Relaxed crystal structures

Ga2Te (P4/nmm), relaxed in r2SCAN+rVV10:
{"group": "P4/nmm", "origin": 2, "cell": {"a": 4.059, "c": 8.599}, "sites": [["Ga", "2c", 0.25, 0.25, -0.0066], ["Ga", "2c", 0.25, 0.25, 0.3096], ["Te", "2c", 0.25, 0.25, 0.6722]]}

Ga2Te (P-3m1), relaxed in r2SCAN+rVV10:
{"group": "P-3m1", "cell": {"a": 3.974, "c": 12.087}, "sites": [["Ga", "2d", "1/3", "2/3", 0.0507], ["Ga", "2d", "1/3", "2/3", 0.2534], ["Te", "2d", "2/3", "1/3", 0.3619]]}

Ga2Te (Pm), relaxed in r2SCAN+rVV10:
{"group": "Pm", "cell": {"a": 7.04, "b": 4.096, "c": 11.425, "beta": 106.02}, "sites": [["Ga", "1a", 0.125, 0, 0.015], ["Ga", "1b", 0.3848, 0.5, 0.0397], ["Ga", "1a", 0.6455, 0, 0.0529], ["Ga", "1b", 0.8727, 0.5, 0.0219], ["Te", "1a", -0.0761, 0, 0.3004], ["Te", "1b", 0.4302, 0.5, 0.2998], ["Ga", "1a", 0.3151, 0, 0.4185], ["Ga", "1b", 0.8145, 0.5, 0.4193], ["Ga", "1a", 0.4178, 0, 0.6458], ["Ga", "1b", 0.9094, 0.5, 0.6432], ["Te", "1a", 0.1282, 0, 0.7602], ["Te", "1b", 0.6373, 0.5, 0.7665]]}

Ga2Te (P-3m1), relaxed in r2SCAN+rVV10:
{"group": "P-3m1", "cell": {"a": 4.058, "c": 4.963}, "sites": [["Te", "1a", 0, 0, 0], ["Ga", "2d", "1/3", "2/3", 0.3488]]}

Ga2Te (C2/m), relaxed in r2SCAN+rVV10:
{"group": "C2/m", "cell": {"a": 7.256, "b": 4.127, "c": 140.518, "beta": 89.75}, "sites": [["Ga", "4i", 0.1558, 0, 0.003], ["Ga", "4i", 0.6558, 0, 0.0141], ["Ga", "4i", 0.3428, 0, 0.0199], ["Ga", "4i", 0.8415, 0, 0.031], ["Ga", "4i", 0.1537, 0, 0.0369], ["Ga", "4i", 0.6524, 0, 0.048], ["Ga", "4i", 0.3394, 0, 0.0539], ["Ga", "4i", 0.838, 0, 0.0649], ["Ga", "4i", 0.1496, 0, 0.0709], ["Ga", "4i", 0.6591, 0, 0.0821], ["Ga", "4i", 0.3449, 0, 0.0882], ["Ga", "4i", 0.811, 0, 0.0999], ["Ga", "4i", 0.1339, 0, 0.1046], ["Ga", "4i", 0.2004, 0, 0.1218], ["Te", "4i", 0.5286, 0, 0.1305], ["Te", "4i", 0.196, 0, 0.1546], ["Ga", "4i", 0.8634, 0, 0.1632], ["Ga", "4i", 0.8618, 0, 0.1805], ["Te", "4i", 0.1931, 0, 0.1892], ["Te", "4i", 0.8625, 0, 0.2142], ["Ga", "4i", 0.1938, 0, 0.2228], ["Ga", "4i", 0.1924, 0, 0.2401], ["Te", "4i", 0.8597, 0, 0.2488], ["Te", "4i", 0.186, 0, 0.2738], ["Ga", "4i", 0.8533, 0, 0.2825], ["Ga", "4i", 0.8518, 0, 0.2998], ["Te", "4i", 0.183, 0, 0.3085], ["Te", "4i", 0.8517, 0, 0.3335], ["Ga", "4i", 0.183, 0, 0.3422], ["Ga", "4i", 0.1814, 0, 0.3595], ["Te", "4i", 0.8487, 0, 0.3681], ["Te", "4i", 0.1746, 0, 0.3932], ["Ga", "4i", 0.8419, 0, 0.4018], ["Ga", "4i", 0.8403, 0, 0.4191], ["Te", "4i", 0.1715, 0, 0.4278], ["Te", "4i", 0.84, 0, 0.4528], ["Ga", "4i", 0.1713, 0, 0.4615], ["Ga", "4i", 0.1697, 0, 0.4788], ["Te", "4i", 0.837, 0, 0.4875]]}

Ga2Te (P-1), relaxed in r2SCAN+rVV10:
{"group": "P-1", "cell": {"a": 6.957, "b": 4.063, "c": 66.798, "alpha": 90.38, "beta": 90.61, "gamma": 90.04}, "sites": [["Ga", "2i", 0.8739, 0.3442, 0.0141], ["Ga", "2i", 0.3805, 0.3496, 0.0142], ["Ga", "2i", 0.13, 0.8712, 0.0238], ["Ga", "2i", 0.6259, 0.8714, 0.0246], ["Ga", "2i", 0.8839, 0.5694, 0.0521], ["Ga", "2i", 0.3791, 0.5743, 0.0524], ["Ga", "2i", 0.1351, 0.0958, 0.0625], ["Ga", "2i", 0.6291, 0.0904, 0.0631], ["Ga", "2i", 0.8873, 0.7485, 0.0912], ["Ga", "2i", 0.3883, 0.7489, 0.0921], ["Ga", "2i", 0.1364, 0.2586, 0.101], ["Ga", "2i", 0.6456, 0.2497, 0.1012], ["Ga", "2i", 0.1294, 0.4144, 0.137], ["Ga", "2i", 0.6315, 0.0079, 0.1357], ["Te", "2i", 0.4655, 0.5089, 0.1553], ["Te", "2i", -0.0393, -0.0804, 0.1559], ["Te", "2i", 0.1348, 0.4677, 0.2079], ["Te", "2i", 0.6343, -0.028, 0.2079], ["Ga", "2i", 0.4711, 0.4735, 0.227], ["Ga", "2i", -0.0291, -0.03, 0.2269], ["Ga", "2i", 0.4748, 0.4767, 0.2633], ["Ga", "2i", -0.0253, -0.0253, 0.2632], ["Te", "2i", 0.1421, 0.4771, 0.2823], ["Te", "2i", 0.6423, -0.0212, 0.2823], ["Te", "2i", 0.4843, 0.4822, 0.3355], ["Te", "2i", -0.0157, -0.0178, 0.3355], ["Ga", "2i", 0.1517, 0.4844, 0.3545], ["Ga", "2i", 0.6517, -0.0156, 0.3545], ["Ga", "2i", 0.1554, 0.4884, 0.3908], ["Ga", "2i", 0.6554, -0.0116, 0.3908], ["Te", "2i", 0.4919, 0.4903, 0.4099], ["Te", "2i", -0.0081, -0.0097, 0.4099], ["Te", "2i", 0.1609, 0.4962, 0.4629], ["Te", "2i", 0.6609, -0.0038, 0.4629], ["Ga", "2i", 0.4973, 0.4981, 0.4819], ["Ga", "2i", -0.0027, -0.0019, 0.4819]]}

Ga2Te (R-3m), relaxed in r2SCAN+rVV10:
{"group": "R-3m", "cell": {"a": 8.238, "c": 44.073}, "sites": [["Ga", "18h", 0.1701, -0.1701, 0.0101], ["Ga", "18h", -0.1082, 0.1082, 0.044], ["Ga", "18h", -0.1552, 0.1552, 0.0966], ["Ga", "6c", 0, 0, 0.472], ["Te", "6c", 0, 0, 0.3703], ["Te", "6c", 0, 0, 0.131], ["Te", "18h", 0.5117, -0.5117, 0.1237]]}

Ga (R-3m), no spin, relaxed in r2SCAN+rVV10:
{"group": "R-3m", "cell": {"a": 6.965, "c": 18.332}, "sites": [["Ga", "18h", 0.2055, -0.2055, 0.0271], ["Ga", "18h", -0.1246, 0.1246, 0.1074]]}

Ga2Te (C2/m), relaxed in r2SCAN+rVV10:
{"group": "C2/m", "cell": {"a": 7.137, "b": 4.071, "c": 88.939, "beta": 90.77}, "sites": [["Ga", "4i", 0.0014, 0, 0.0136], ["Ga", "4i", 0.0193, 0, 0.5519], ["Ga", "4i", 0.0293, 0, 0.1754], ["Ga", "4i", 0.0388, 0, 0.2696], ["Ga", "4i", 0.0338, 0, 0.2027], ["Ga", "4i", 0.0431, 0, 0.297], ["Ga", "4i", 0.0515, 0, 0.3633], ["Ga", "4i", 0.0686, 0, 0.4185], ["Ga", "4i", 0.1123, 0, 0.3904], ["Ga", "4i", 0.1118, 0, 0.522], ["Ga", "4i", 0.1922, 0, 0.4922], ["Ga", "4i", 0.2841, 0, 0.4619], ["Ga", "4i", 0.3118, 0, 0.892], ["Ga", "4i", 0.3162, 0, 0.9193], ["Ga", "4i", 0.3805, 0, 0.4319], ["Ga", "4i", 0.4343, 0, 0.4019], ["Te", "4i", 0.0136, 0, 0.0667], ["Te", "4i", 0.0227, 0, 0.122], ["Te", "4i", 0.2867, 0, 0.6891], ["Te", "4i", 0.2956, 0, 0.7444], ["Te", "4i", 0.3359, 0, 0.0275], ["Te", "4i", 0.3591, 0, 0.1614], ["Te", "4i", 0.3683, 0, 0.2167], ["Te", "4i", 0.384, 0, 0.3493]]}

Ga2Te (P-3m1), no spin, relaxed in r2SCAN+rVV10:
{"group": "P-3m1", "cell": {"a": 4.069, "c": 22.706}, "sites": [["Ga", "2d", "1/3", "2/3", 0.0292], ["Ga", "2c", 0, 0, 0.0763], ["Ga", "2c", 0, 0, 0.1858], ["Te", "2d", "2/3", "1/3", 0.2416], ["Te", "2d", "1/3", "2/3", 0.3916], ["Ga", "2c", 0, 0, 0.4468]]}
